Relaxed surfaces of Nb2In5 (P4/mbm)

Miller indices refer to the conventional cell with roughly a = 10.1 Å, c = 2.9 Å. A slab's termination, or an adsorbate's site, needn't be the most stable one. Unless it was free, the lattice is the bulk crystal's, which may come from another functional.

A (201) slab with H added as an adsorbate (1 H, 40 In and 16 Nb atoms), relaxed in r2SCAN with the first 28 atoms held:
57
Lattice="10.0941 0 0 0 11.7178 0 0 0 24.5973" pbc="T T F"
In 0.572 5.097 6.227
In 4.475 10.956 6.227
In 8.044 3.636 6.755
In 7.098 9.495 6.755
In 5.099 3.381 6.881
In 10.042 9.24 6.881
Nb 6.798 0.974 7.085
Nb 8.343 6.833 7.085
In 2.113 2.56 7.301
In 2.934 8.419 7.301
Nb 3.109 5.448 7.738
Nb 1.938 11.307 7.738
In 9.535 1.137 7.942
In 5.606 6.996 7.942
In 4.399 0.804 8.707
In 0.648 6.663 8.707
Nb 6.854 2.2 9.45
In 7.987 5.082 9.409
Nb 8.287 8.059 9.45
In 7.154 10.941 9.409
In 5.058 4.543 9.724
In 10.083 10.401 9.724
In 2.081 3.969 10.038
In 2.966 9.828 10.038
Nb 1.843 0.952 10.121
Nb 3.204 6.811 10.121
In 9.46 2.605 10.73
In 5.681 8.464 10.73
In 4.416 2.117 11.388
In 0.637 7.97 11.382
Nb 6.877 3.769 11.988
In 8.009 6.583 12.007
Nb 8.249 9.617 11.996
In 7.151 0.754 12.054
In 0.006 0.177 12.356
In 5.03 6.04 12.391
Nb 1.791 2.522 12.647
Nb 3.248 8.381 12.65
In 2.098 5.496 12.707
In 2.938 11.362 12.681
In 9.432 3.906 13.402
In 5.686 9.815 13.352
In 4.473 3.634 14.221
In 0.602 9.478 14.169
Nb 7.002 5.142 14.362
Nb 8.153 10.976 14.406
In 8.081 7.977 14.703
In 7.131 2.136 14.772
Nb 1.722 3.702 15.024
Nb 3.348 9.643 15.036
In 0.036 1.313 15.212
In 5.061 7.295 15.21
In 2.982 1.063 15.333
In 2.097 7.003 15.34
In 9.607 5.572 15.85
H 7.546 9.88 15.815
In 5.665 11.192 15.961

A (201) slab with N added as an adsorbate (40 In, 1 N and 16 Nb atoms), relaxed in r2SCAN with the first 28 atoms held:
57
Lattice="10.0941 0 0 0 11.7178 0 0 0 24.5973" pbc="T T F"
In 0.572 5.097 6.227
In 4.475 10.956 6.227
In 8.044 3.636 6.755
In 7.098 9.495 6.755
In 5.099 3.381 6.881
In 10.042 9.24 6.881
Nb 6.798 0.974 7.085
Nb 8.343 6.833 7.085
In 2.113 2.56 7.301
In 2.934 8.419 7.301
Nb 3.109 5.448 7.738
Nb 1.938 11.307 7.738
In 9.535 1.137 7.942
In 5.606 6.996 7.942
In 4.399 0.804 8.707
In 0.648 6.663 8.707
Nb 6.854 2.2 9.45
In 7.987 5.082 9.409
Nb 8.287 8.059 9.45
In 7.154 10.941 9.409
In 5.058 4.543 9.724
In 10.083 10.401 9.724
In 2.081 3.969 10.038
In 2.966 9.828 10.038
Nb 1.843 0.952 10.121
Nb 3.204 6.811 10.121
In 9.46 2.605 10.73
In 5.681 8.464 10.73
In 4.42 2.104 11.379
In 0.619 7.98 11.386
Nb 6.903 3.774 11.969
Nb 8.238 9.624 11.979
In 7.122 0.743 12.053
In 8.015 6.608 12.054
In 0.015 0.159 12.35
In 5.042 6.029 12.359
Nb 3.235 8.336 12.564
Nb 1.832 2.499 12.676
In 2.105 5.498 12.692
In 2.933 11.349 12.701
In 9.465 3.94 13.377
In 5.675 9.785 13.409
In 4.481 3.598 14.156
In 0.571 9.46 14.206
Nb 6.984 5.125 14.36
Nb 8.155 10.99 14.363
In 7.177 2.174 14.733
In 7.995 8.009 14.804
Nb 1.758 3.733 15.041
Nb 3.317 9.631 15.122
In 0.06 1.319 15.151
In 4.977 7.196 15.151
In 2.001 6.932 15.364
In 2.994 1.328 15.823
In 9.494 5.45 15.903
In 5.955 11.159 16.123
N 3.792 11.11 16.221

A (201) slab with N added as an adsorbate (40 In, 1 N and 16 Nb atoms), relaxed in r2SCAN with the first 28 atoms held:
57
Lattice="10.0941 0 0 0 11.7178 0 0 0 24.5973" pbc="T T F"
In 0.572 5.097 6.227
In 4.475 10.956 6.227
In 8.044 3.636 6.755
In 7.098 9.495 6.755
In 5.099 3.381 6.881
In 10.042 9.24 6.881
Nb 6.798 0.974 7.085
Nb 8.343 6.833 7.085
In 2.113 2.56 7.301
In 2.934 8.419 7.301
Nb 3.109 5.448 7.738
Nb 1.938 11.307 7.738
In 9.535 1.137 7.942
In 5.606 6.996 7.942
In 4.399 0.804 8.707
In 0.648 6.663 8.707
Nb 6.854 2.2 9.45
In 7.987 5.082 9.409
Nb 8.287 8.059 9.45
In 7.154 10.941 9.409
In 5.058 4.543 9.724
In 10.083 10.401 9.724
In 2.081 3.969 10.038
In 2.966 9.828 10.038
Nb 1.843 0.952 10.121
Nb 3.204 6.811 10.121
In 9.46 2.605 10.73
In 5.681 8.464 10.73
In 4.426 2.118 11.39
In 0.63 7.959 11.372
In 7.134 0.746 12.049
Nb 6.899 3.773 11.987
Nb 8.242 9.614 11.954
In 8.017 6.595 12.064
In 10.089 0.176 12.372
In 5.013 6.021 12.384
Nb 1.816 2.474 12.617
Nb 3.23 8.37 12.649
In 2.076 5.475 12.703
In 2.892 11.336 12.665
In 9.436 3.79 13.441
In 5.666 9.83 13.368
In 0.561 9.42 14.146
In 4.454 3.66 14.224
Nb 7.016 5.127 14.357
Nb 8.155 10.987 14.361
In 7.04 2.127 14.792
In 7.96 8.066 14.775
Nb 3.303 9.632 15.023
Nb 1.697 3.631 15.153
In 5.027 7.231 15.192
In 3.305 1.027 15.295
In 10.087 1.014 15.432
In 2.107 7.016 15.361
In 9.609 5.704 15.681
In 5.781 11.093 16.044
N 1.603 2.158 16.283

A (201) slab (40 In and 16 Nb atoms), relaxed in r2SCAN with the first 28 atoms held:
56
Lattice="10.0941 0 0 0 11.7178 0 0 0 24.5973" pbc="T T F"
In 0.572 5.097 6.227
In 4.475 10.956 6.227
In 8.044 3.636 6.755
In 7.098 9.495 6.755
In 5.099 3.381 6.881
In 10.042 9.24 6.881
Nb 6.798 0.974 7.085
Nb 8.343 6.833 7.085
In 2.113 2.56 7.301
In 2.934 8.419 7.301
Nb 3.109 5.448 7.738
Nb 1.938 11.307 7.738
In 9.535 1.137 7.942
In 5.606 6.996 7.942
In 4.399 0.804 8.707
In 0.648 6.663 8.707
Nb 6.854 2.2 9.45
In 7.987 5.082 9.409
Nb 8.287 8.059 9.45
In 7.154 10.941 9.409
In 5.058 4.543 9.724
In 10.083 10.401 9.724
In 2.081 3.969 10.038
In 2.966 9.828 10.038
Nb 1.843 0.952 10.121
Nb 3.204 6.811 10.121
In 9.46 2.605 10.73
In 5.681 8.464 10.73
In 4.412 2.115 11.369
In 0.633 7.973 11.367
Nb 6.887 3.767 11.978
Nb 8.25 9.628 11.973
In 7.129 0.75 12.058
In 8.012 6.61 12.063
In 0.01 0.179 12.374
In 5.034 6.037 12.377
Nb 1.805 2.523 12.648
Nb 3.239 8.38 12.648
In 2.104 5.499 12.693
In 2.94 11.355 12.682
In 9.443 3.911 13.395
In 5.695 9.775 13.391
In 0.56 9.442 14.149
In 4.482 3.586 14.158
Nb 6.985 5.126 14.361
Nb 8.157 10.989 14.359
In 7.154 2.155 14.791
In 7.98 8.027 14.802
Nb 1.746 3.737 15.012
Nb 3.298 9.618 15.013
In 0.051 1.334 15.215
In 4.998 7.206 15.219
In 2.994 1.078 15.337
In 2.058 6.961 15.344
In 9.54 5.534 15.843
In 5.623 11.332 15.875

A (211) slab (80 In and 32 Nb atoms), relaxed in r2SCAN:
112
Lattice="11.7178 0 0 3.0224 20.8289 0 0 0 24.8325" pbc="T T F"
In 9.524 1.684 7.345
In 8.846 16.359 7.557
In 12.209 7.218 7.794
In 1.281 2.261 8.12
In 4.286 9.791 8.174
In 2.941 12.571 8.215
In 9.937 9.107 8.34
In 6.098 17.273 8.268
In 11.484 19.553 8.278
In 5.671 20.263 8.275
In 4.959 6.679 8.384
In 10.939 4.66 8.546
Nb 13.108 9.967 8.497
Nb 14.461 20.552 8.503
In 6.498 1.075 8.71
In 12.57 15.089 8.667
Nb 7.062 8.846 8.783
In 8.052 11.547 8.793
In 6.667 14.296 8.763
Nb 8.576 19.186 8.775
In 5.061 3.763 8.918
Nb 2.434 4.979 8.964
Nb 3.931 15.335 8.963
Nb 8.167 3.545 9.277
Nb 9.693 14.094 9.286
In 8.549 6.416 9.537
In 11.849 12.265 9.507
In 3.545 18.118 9.702
In 10.57 2.003 10.046
In 2.408 7.762 9.98
In 10.242 16.958 9.961
Nb 0.985 0.207 10.815
In 2.697 2.737 10.8
In 5.589 10.381 10.787
Nb 2.541 10.564 10.818
In 4.286 13.159 10.831
In 7.088 20.803 10.782
In 11.436 9.521 10.949
In 12.89 19.936 10.941
In 6.049 7.41 11.139
Nb 8.376 9.259 11.079
In 7.505 17.811 11.068
Nb 9.856 19.673 11.118
In 12.376 5.274 11.268
Nb 3.689 5.532 11.306
In 13.925 15.71 11.322
Nb 5.176 15.957 11.267
In 7.853 1.591 11.443
In 9.44 12.036 11.449
In 6.495 4.48 11.505
In 8.029 14.891 11.502
Nb 9.464 4.153 11.603
Nb 11.043 14.599 11.582
In 9.97 7.035 12.222
In 13.342 12.892 12.249
In 4.984 18.772 12.371
In 11.639 17.519 12.461
In 11.977 2.569 12.584
In 3.631 8.426 12.611
Nb 4.137 11.308 13.229
In 5.572 0.57 13.331
Nb 2.558 0.863 13.25
In 7.105 10.982 13.328
In 4.161 3.425 13.383
In 5.748 13.87 13.389
Nb 9.912 9.929 13.527
In 14.416 20.581 13.511
In 12.943 10.188 13.565
Nb 11.447 20.333 13.565
In 7.551 8.052 13.694
Nb 6.767 16.618 13.714
Nb 5.225 6.202 13.753
In 9.119 18.48 13.764
In 2.165 5.94 13.883
In 3.733 16.354 13.892
In 9.315 2.302 14.002
Nb 11.06 4.897 14.014
In 8.011 5.08 14.045
In 10.904 12.724 14.033
Nb 12.616 15.254 14.018
In 9.535 15.488 14.051
In 3.031 13.458 14.787
In 11.193 7.699 14.853
In 6.381 19.333 14.871
In 13.078 18.172 15.13
In 1.752 3.197 15.325
In 5.052 9.045 15.295
Nb 3.908 1.367 15.547
Nb 5.434 11.917 15.556
Nb 9.67 0.126 15.869
Nb 11.167 10.483 15.869
In 8.54 11.698 15.915
In 5.549 3.915 16.04
Nb 6.538 6.615 16.05
In 6.934 1.165 16.069
In 7.102 14.386 16.123
Nb 8.047 17.105 16.057
In 1.031 0.372 16.165
Nb 12.211 5.494 16.336
In 2.662 10.802 16.287
Nb 13.88 15.739 16.329
In 8.642 8.782 16.448
In 3.664 6.355 16.493
In 10.66 2.89 16.618
In 10.953 16.028 16.558
In 5.14 16.738 16.554
In 10.525 19.017 16.565
In 9.315 5.671 16.658
In 12.32 13.201 16.712
In 1.392 8.243 17.038
In 7.777 19.932 17.275
In 4.077 13.778 17.488

A (211) slab with H added as an adsorbate (1 H, 80 In and 32 Nb atoms), relaxed in r2SCAN with the first 59 atoms held:
113
Lattice="11.7178 0 0 3.0224 20.8289 0 0 0 24.8325" pbc="T T F"
In 9.524 1.684 6.095
In 8.846 16.359 6.307
In 12.209 7.218 6.544
In 1.281 2.261 6.87
In 4.286 9.791 6.924
In 2.941 12.571 6.965
In 6.098 17.273 7.018
In 11.484 19.553 7.028
In 5.671 20.263 7.025
In 4.959 6.679 7.134
In 9.937 9.107 7.09
Nb 13.108 9.967 7.247
In 10.939 4.66 7.296
Nb 14.461 20.552 7.253
In 12.57 15.089 7.417
In 6.498 1.075 7.46
Nb 7.062 8.846 7.533
In 8.052 11.547 7.543
In 6.667 14.296 7.513
Nb 8.576 19.186 7.525
In 5.061 3.763 7.668
Nb 2.434 4.979 7.714
Nb 3.931 15.335 7.713
Nb 8.167 3.545 8.027
Nb 9.693 14.094 8.036
In 8.549 6.416 8.287
In 11.849 12.265 8.257
In 3.545 18.118 8.452
In 2.408 7.762 8.73
In 10.242 16.958 8.711
In 10.57 2.003 8.796
In 2.697 2.737 9.55
In 5.589 10.381 9.537
In 7.088 20.803 9.532
Nb 0.985 0.207 9.565
Nb 2.541 10.564 9.568
In 4.286 13.159 9.581
In 11.436 9.521 9.699
In 12.89 19.936 9.691
Nb 8.376 9.259 9.829
In 7.505 17.811 9.818
In 6.049 7.41 9.889
Nb 9.856 19.673 9.868
In 12.376 5.274 10.018
Nb 5.176 15.957 10.017
Nb 3.689 5.532 10.056
In 13.925 15.71 10.072
In 7.853 1.591 10.193
In 9.44 12.036 10.199
In 6.495 4.48 10.255
Nb 11.043 14.599 10.332
In 8.029 14.891 10.252
Nb 9.464 4.153 10.353
In 9.97 7.035 10.972
In 13.342 12.892 10.999
In 4.984 18.772 11.121
In 11.639 17.519 11.211
In 11.977 2.569 11.334
In 3.631 8.426 11.361
Nb 2.558 0.863 11.999
Nb 4.126 11.306 11.977
In 5.574 0.57 12.082
In 4.156 3.425 12.133
In 7.1 10.978 12.08
In 5.713 13.848 12.067
Nb 9.908 9.932 12.281
In 12.942 10.188 12.32
Nb 11.452 20.337 12.31
In 14.419 20.585 12.258
In 7.546 8.049 12.442
Nb 5.225 6.198 12.5
Nb 6.784 16.576 12.506
In 9.116 18.478 12.516
In 2.165 5.944 12.633
In 3.739 16.348 12.644
In 9.314 2.307 12.75
Nb 11.063 4.901 12.765
In 8.009 5.078 12.793
In 10.906 12.724 12.783
Nb 12.614 15.257 12.771
In 9.56 15.489 12.787
In 3.026 13.462 13.543
In 11.177 7.703 13.608
In 6.403 19.34 13.601
In 13.086 18.187 13.872
In 1.759 3.202 14.087
In 5.048 9.049 14.061
Nb 3.906 1.358 14.3
Nb 5.441 11.94 14.308
Nb 9.668 0.135 14.613
Nb 11.159 10.49 14.623
In 8.54 11.705 14.654
In 6.932 1.179 14.813
In 5.537 3.913 14.792
Nb 6.54 6.607 14.795
In 6.986 14.379 14.774
In 1.036 0.369 14.912
Nb 8.088 17.074 14.853
In 2.673 10.818 15.033
Nb 12.208 5.503 15.082
Nb 13.874 15.756 15.085
In 3.67 6.349 15.25
In 8.621 8.785 15.198
In 10.991 16.099 15.302
In 5.105 16.805 15.308
In 10.513 19.053 15.314
In 10.666 2.896 15.365
In 9.31 5.669 15.404
In 12.315 13.212 15.479
In 1.436 8.258 15.736
H 8.359 15.472 15.842
In 7.747 19.914 16.05
In 4.068 13.799 16.237

A (211) slab with H added as an adsorbate (1 H, 80 In and 32 Nb atoms), relaxed in r2SCAN with the first 59 atoms held:
113
Lattice="11.7178 0 0 3.0224 20.8289 0 0 0 24.8325" pbc="T T F"
In 9.524 1.684 6.095
In 8.846 16.359 6.307
In 12.209 7.218 6.544
In 1.281 2.261 6.87
In 4.286 9.791 6.924
In 2.941 12.571 6.965
In 6.098 17.273 7.018
In 11.484 19.553 7.028
In 5.671 20.263 7.025
In 4.959 6.679 7.134
In 9.937 9.107 7.09
Nb 13.108 9.967 7.247
In 10.939 4.66 7.296
Nb 14.461 20.552 7.253
In 12.57 15.089 7.417
In 6.498 1.075 7.46
Nb 7.062 8.846 7.533
In 8.052 11.547 7.543
In 6.667 14.296 7.513
Nb 8.576 19.186 7.525
In 5.061 3.763 7.668
Nb 2.434 4.979 7.714
Nb 3.931 15.335 7.713
Nb 8.167 3.545 8.027
Nb 9.693 14.094 8.036
In 8.549 6.416 8.287
In 11.849 12.265 8.257
In 3.545 18.118 8.452
In 2.408 7.762 8.73
In 10.242 16.958 8.711
In 10.57 2.003 8.796
In 2.697 2.737 9.55
In 5.589 10.381 9.537
In 7.088 20.803 9.532
Nb 0.985 0.207 9.565
Nb 2.541 10.564 9.568
In 4.286 13.159 9.581
In 11.436 9.521 9.699
In 12.89 19.936 9.691
Nb 8.376 9.259 9.829
In 7.505 17.811 9.818
In 6.049 7.41 9.889
Nb 9.856 19.673 9.868
In 12.376 5.274 10.018
Nb 5.176 15.957 10.017
Nb 3.689 5.532 10.056
In 13.925 15.71 10.072
In 7.853 1.591 10.193
In 9.44 12.036 10.199
In 6.495 4.48 10.255
Nb 11.043 14.599 10.332
In 8.029 14.891 10.252
Nb 9.464 4.153 10.353
In 9.97 7.035 10.972
In 13.342 12.892 10.999
In 4.984 18.772 11.121
In 11.639 17.519 11.211
In 11.977 2.569 11.334
In 3.631 8.426 11.361
Nb 2.557 0.862 12.003
Nb 4.14 11.312 11.975
In 5.573 0.568 12.082
In 4.142 3.417 12.112
In 7.114 10.982 12.077
In 5.749 13.874 12.138
Nb 9.919 9.928 12.28
In 12.946 10.191 12.312
Nb 11.45 20.331 12.315
In 14.415 20.581 12.257
In 7.556 8.049 12.441
In 2.115 5.909 12.549
Nb 6.768 16.621 12.465
In 9.12 18.478 12.51
Nb 5.202 6.206 12.564
In 3.733 16.353 12.643
In 9.305 2.305 12.75
Nb 11.053 4.896 12.769
In 8.021 5.101 12.791
In 10.909 12.722 12.781
Nb 12.617 15.254 12.767
In 9.536 15.488 12.801
In 3.029 13.454 13.538
In 11.232 7.708 13.594
In 6.385 19.335 13.621
In 13.084 18.172 13.883
In 5.08 9.082 14.019
In 1.764 3.206 14.091
Nb 3.913 1.372 14.297
Nb 5.44 11.928 14.303
Nb 9.677 0.123 14.616
Nb 11.194 10.487 14.63
In 5.587 3.905 14.714
In 8.553 11.702 14.661
In 6.942 1.159 14.82
Nb 6.527 6.625 14.85
Nb 8.05 17.11 14.807
In 1.034 0.377 14.903
In 7.11 14.388 14.876
In 2.662 10.777 15.029
Nb 12.216 5.506 15.095
In 3.552 6.559 15.099
Nb 13.878 15.733 15.08
In 8.666 8.787 15.207
In 10.657 2.904 15.35
In 10.952 16.027 15.31
In 5.144 16.735 15.305
In 10.529 19.016 15.309
In 9.325 5.697 15.408
In 12.319 13.203 15.468
In 1.245 8.29 15.936
In 7.784 19.937 16.024
H 5.226 6.45 16.233
In 4.081 13.78 16.233

A (211) slab with N added as an adsorbate (80 In, 1 N and 32 Nb atoms), relaxed in r2SCAN with the first 59 atoms held:
113
Lattice="11.7178 0 0 3.0224 20.8289 0 0 0 24.8325" pbc="T T F"
In 9.524 1.684 6.095
In 8.846 16.359 6.307
In 12.209 7.218 6.544
In 1.281 2.261 6.87
In 4.286 9.791 6.924
In 2.941 12.571 6.965
In 6.098 17.273 7.018
In 11.484 19.553 7.028
In 5.671 20.263 7.025
In 4.959 6.679 7.134
In 9.937 9.107 7.09
Nb 13.108 9.967 7.247
In 10.939 4.66 7.296
Nb 14.461 20.552 7.253
In 12.57 15.089 7.417
In 6.498 1.075 7.46
Nb 7.062 8.846 7.533
In 8.052 11.547 7.543
In 6.667 14.296 7.513
Nb 8.576 19.186 7.525
In 5.061 3.763 7.668
Nb 2.434 4.979 7.714
Nb 3.931 15.335 7.713
Nb 8.167 3.545 8.027
Nb 9.693 14.094 8.036
In 8.549 6.416 8.287
In 11.849 12.265 8.257
In 3.545 18.118 8.452
In 2.408 7.762 8.73
In 10.242 16.958 8.711
In 10.57 2.003 8.796
In 2.697 2.737 9.55
In 5.589 10.381 9.537
In 7.088 20.803 9.532
Nb 0.985 0.207 9.565
Nb 2.541 10.564 9.568
In 4.286 13.159 9.581
In 11.436 9.521 9.699
In 12.89 19.936 9.691
Nb 8.376 9.259 9.829
In 7.505 17.811 9.818
In 6.049 7.41 9.889
Nb 9.856 19.673 9.868
In 12.376 5.274 10.018
Nb 5.176 15.957 10.017
Nb 3.689 5.532 10.056
In 13.925 15.71 10.072
In 7.853 1.591 10.193
In 9.44 12.036 10.199
In 6.495 4.48 10.255
Nb 11.043 14.599 10.332
In 8.029 14.891 10.252
Nb 9.464 4.153 10.353
In 9.97 7.035 10.972
In 13.342 12.892 10.999
In 4.984 18.772 11.121
In 11.639 17.519 11.211
In 11.977 2.569 11.334
In 3.631 8.426 11.361
Nb 2.56 0.869 11.994
Nb 4.137 11.314 11.976
In 5.576 0.58 12.092
In 4.137 3.435 12.145
In 7.101 10.982 12.075
In 5.751 13.875 12.135
Nb 9.903 9.916 12.278
In 12.936 10.165 12.328
Nb 11.444 20.341 12.308
In 14.417 20.583 12.265
In 7.529 8.049 12.439
Nb 5.233 6.182 12.485
Nb 6.764 16.626 12.466
In 9.113 18.482 12.503
In 2.151 5.971 12.628
In 3.73 16.361 12.639
Nb 11.028 4.87 12.733
In 9.32 2.309 12.762
In 8.021 5.077 12.799
In 10.897 12.714 12.776
Nb 12.612 15.256 12.763
In 9.534 15.49 12.801
In 3.035 13.471 13.526
In 11.137 7.656 13.625
In 6.384 19.342 13.623
In 13.08 18.171 13.877
In 1.727 3.222 14.063
In 5.018 9.037 14.077
Nb 3.906 1.374 14.296
Nb 5.438 11.932 14.296
Nb 9.68 0.12 14.622
Nb 11.122 10.478 14.627
In 8.527 11.72 14.664
In 5.56 3.902 14.794
Nb 6.526 6.625 14.796
Nb 8.05 17.112 14.806
In 1.071 0.396 14.89
In 6.943 1.174 14.868
In 7.103 14.398 14.876
In 2.687 10.849 15.047
Nb 13.872 15.736 15.076
Nb 12.163 5.468 15.193
In 8.632 8.804 15.152
In 3.662 6.249 15.256
In 10.949 16.028 15.309
In 5.141 16.745 15.298
In 10.525 19.026 15.276
In 12.316 13.193 15.444
In 10.586 2.707 15.587
In 9.056 5.659 15.632
In 1.501 8.288 15.564
In 7.785 19.932 16.021
In 4.075 13.788 16.236
N 10.871 4.749 16.365

A (211) slab with N added as an adsorbate (80 In, 1 N and 32 Nb atoms), relaxed in r2SCAN with the first 59 atoms held:
113
Lattice="11.7178 0 0 3.0224 20.8289 0 0 0 24.8325" pbc="T T F"
In 9.524 1.684 6.095
In 8.846 16.359 6.307
In 12.209 7.218 6.544
In 1.281 2.261 6.87
In 4.286 9.791 6.924
In 2.941 12.571 6.965
In 6.098 17.273 7.018
In 11.484 19.553 7.028
In 5.671 20.263 7.025
In 4.959 6.679 7.134
In 9.937 9.107 7.09
Nb 13.108 9.967 7.247
In 10.939 4.66 7.296
Nb 14.461 20.552 7.253
In 12.57 15.089 7.417
In 6.498 1.075 7.46
Nb 7.062 8.846 7.533
In 8.052 11.547 7.543
In 6.667 14.296 7.513
Nb 8.576 19.186 7.525
In 5.061 3.763 7.668
Nb 2.434 4.979 7.714
Nb 3.931 15.335 7.713
Nb 8.167 3.545 8.027
Nb 9.693 14.094 8.036
In 8.549 6.416 8.287
In 11.849 12.265 8.257
In 3.545 18.118 8.452
In 2.408 7.762 8.73
In 10.242 16.958 8.711
In 10.57 2.003 8.796
In 2.697 2.737 9.55
In 5.589 10.381 9.537
In 7.088 20.803 9.532
Nb 0.985 0.207 9.565
Nb 2.541 10.564 9.568
In 4.286 13.159 9.581
In 11.436 9.521 9.699
In 12.89 19.936 9.691
Nb 8.376 9.259 9.829
In 7.505 17.811 9.818
In 6.049 7.41 9.889
Nb 9.856 19.673 9.868
In 12.376 5.274 10.018
Nb 5.176 15.957 10.017
Nb 3.689 5.532 10.056
In 13.925 15.71 10.072
In 7.853 1.591 10.193
In 9.44 12.036 10.199
In 6.495 4.48 10.255
Nb 11.043 14.599 10.332
In 8.029 14.891 10.252
Nb 9.464 4.153 10.353
In 9.97 7.035 10.972
In 13.342 12.892 10.999
In 4.984 18.772 11.121
In 11.639 17.519 11.211
In 11.977 2.569 11.334
In 3.631 8.426 11.361
Nb 2.537 0.863 12.038
Nb 4.138 11.314 11.983
In 5.577 0.612 12.075
In 4.198 3.395 12.134
In 7.102 10.979 12.08
In 5.746 13.877 12.15
In 14.415 20.58 12.244
Nb 9.909 9.933 12.28
In 12.942 10.19 12.314
Nb 11.46 20.334 12.312
In 7.548 8.046 12.441
Nb 5.228 6.193 12.501
Nb 6.757 16.619 12.453
In 9.128 18.479 12.472
In 2.18 5.923 12.634
In 3.708 16.366 12.627
In 9.323 2.304 12.771
Nb 11.063 4.901 12.758
In 8.003 5.061 12.799
In 10.901 12.731 12.784
Nb 12.599 15.261 12.776
In 9.529 15.499 12.811
In 3.024 13.471 13.532
In 6.473 19.357 13.532
In 11.187 7.7 13.606
In 13.024 18.171 13.911
In 1.754 3.173 14.019
In 5.04 9.045 14.062
Nb 5.436 11.934 14.301
Nb 3.881 1.286 14.528
Nb 9.669 0.115 14.65
Nb 11.167 10.489 14.617
In 8.54 11.71 14.656
In 6.964 1.208 14.751
In 5.508 3.94 14.847
Nb 6.55 6.608 14.799
Nb 8.015 17.148 14.81
In 7.119 14.399 14.913
In 0.989 0.31 15.003
In 2.66 10.818 15.033
Nb 12.225 5.48 15.071
Nb 13.861 15.752 15.088
In 8.63 8.788 15.195
In 10.351 19.126 15.207
In 3.68 6.363 15.252
In 5.087 16.717 15.282
In 10.723 2.906 15.358
In 9.323 5.657 15.393
In 10.928 16.063 15.353
In 12.32 13.208 15.468
In 1.446 8.245 15.714
N 3.093 0.441 15.99
In 4.06 13.765 16.235
In 7.2 19.407 16.464

A (211) slab with N added as an adsorbate (80 In, 1 N and 32 Nb atoms), relaxed in r2SCAN with the first 59 atoms held:
113
Lattice="11.7178 0 0 3.0224 20.8289 0 0 0 24.8325" pbc="T T F"
In 9.524 1.684 6.095
In 8.846 16.359 6.307
In 12.209 7.218 6.544
In 1.281 2.261 6.87
In 4.286 9.791 6.924
In 2.941 12.571 6.965
In 6.098 17.273 7.018
In 11.484 19.553 7.028
In 5.671 20.263 7.025
In 4.959 6.679 7.134
In 9.937 9.107 7.09
Nb 13.108 9.967 7.247
In 10.939 4.66 7.296
Nb 14.461 20.552 7.253
In 12.57 15.089 7.417
In 6.498 1.075 7.46
Nb 7.062 8.846 7.533
In 8.052 11.547 7.543
In 6.667 14.296 7.513
Nb 8.576 19.186 7.525
In 5.061 3.763 7.668
Nb 2.434 4.979 7.714
Nb 3.931 15.335 7.713
Nb 8.167 3.545 8.027
Nb 9.693 14.094 8.036
In 8.549 6.416 8.287
In 11.849 12.265 8.257
In 3.545 18.118 8.452
In 2.408 7.762 8.73
In 10.242 16.958 8.711
In 10.57 2.003 8.796
In 2.697 2.737 9.55
In 5.589 10.381 9.537
In 7.088 20.803 9.532
Nb 0.985 0.207 9.565
Nb 2.541 10.564 9.568
In 4.286 13.159 9.581
In 11.436 9.521 9.699
In 12.89 19.936 9.691
Nb 8.376 9.259 9.829
In 7.505 17.811 9.818
In 6.049 7.41 9.889
Nb 9.856 19.673 9.868
In 12.376 5.274 10.018
Nb 5.176 15.957 10.017
Nb 3.689 5.532 10.056
In 13.925 15.71 10.072
In 7.853 1.591 10.193
In 9.44 12.036 10.199
In 6.495 4.48 10.255
Nb 11.043 14.599 10.332
In 8.029 14.891 10.252
Nb 9.464 4.153 10.353
In 9.97 7.035 10.972
In 13.342 12.892 10.999
In 4.984 18.772 11.121
In 11.639 17.519 11.211
In 11.977 2.569 11.334
In 3.631 8.426 11.361
Nb 2.557 0.866 11.997
Nb 4.137 11.313 11.981
In 5.569 0.575 12.089
In 4.146 3.435 12.136
In 7.116 10.99 12.081
In 5.757 13.872 12.135
Nb 9.919 9.922 12.283
In 12.942 10.174 12.308
Nb 11.441 20.335 12.313
In 14.413 20.577 12.262
In 7.57 8.048 12.439
Nb 5.211 6.221 12.529
Nb 6.766 16.621 12.466
In 9.112 18.481 12.505
In 2.186 5.927 12.633
In 3.734 16.363 12.641
Nb 11.025 4.874 12.676
In 9.313 2.302 12.752
In 8.004 5.072 12.806
In 10.907 12.719 12.775
Nb 12.614 15.255 12.764
In 9.536 15.488 12.799
In 3.044 13.488 13.525
In 11.25 7.685 13.589
In 6.379 19.34 13.626
In 13.08 18.171 13.88
In 5.115 9.068 14.034
In 1.707 3.184 14.053
Nb 3.894 1.388 14.296
Nb 5.426 11.917 14.305
Nb 9.664 0.122 14.617
Nb 11.21 10.489 14.661
In 8.558 11.697 14.669
In 6.942 1.199 14.841
In 5.52 3.939 14.79
Nb 6.55 6.636 14.826
Nb 8.05 17.114 14.804
In 1.032 0.375 14.911
In 7.108 14.389 14.88
In 2.667 10.839 14.959
Nb 13.877 15.731 15.082
Nb 12.283 5.524 15.159
In 8.726 8.774 15.212
In 10.944 16.04 15.31
In 5.144 16.745 15.301
In 10.518 19.03 15.298
In 10.634 2.86 15.387
In 9.363 5.699 15.367
In 12.298 13.223 15.468
In 3.859 6.525 15.57
In 7.789 19.954 16.019
N 1.808 6.541 16.19
In 12.624 8.508 16.174
In 4.097 13.802 16.235
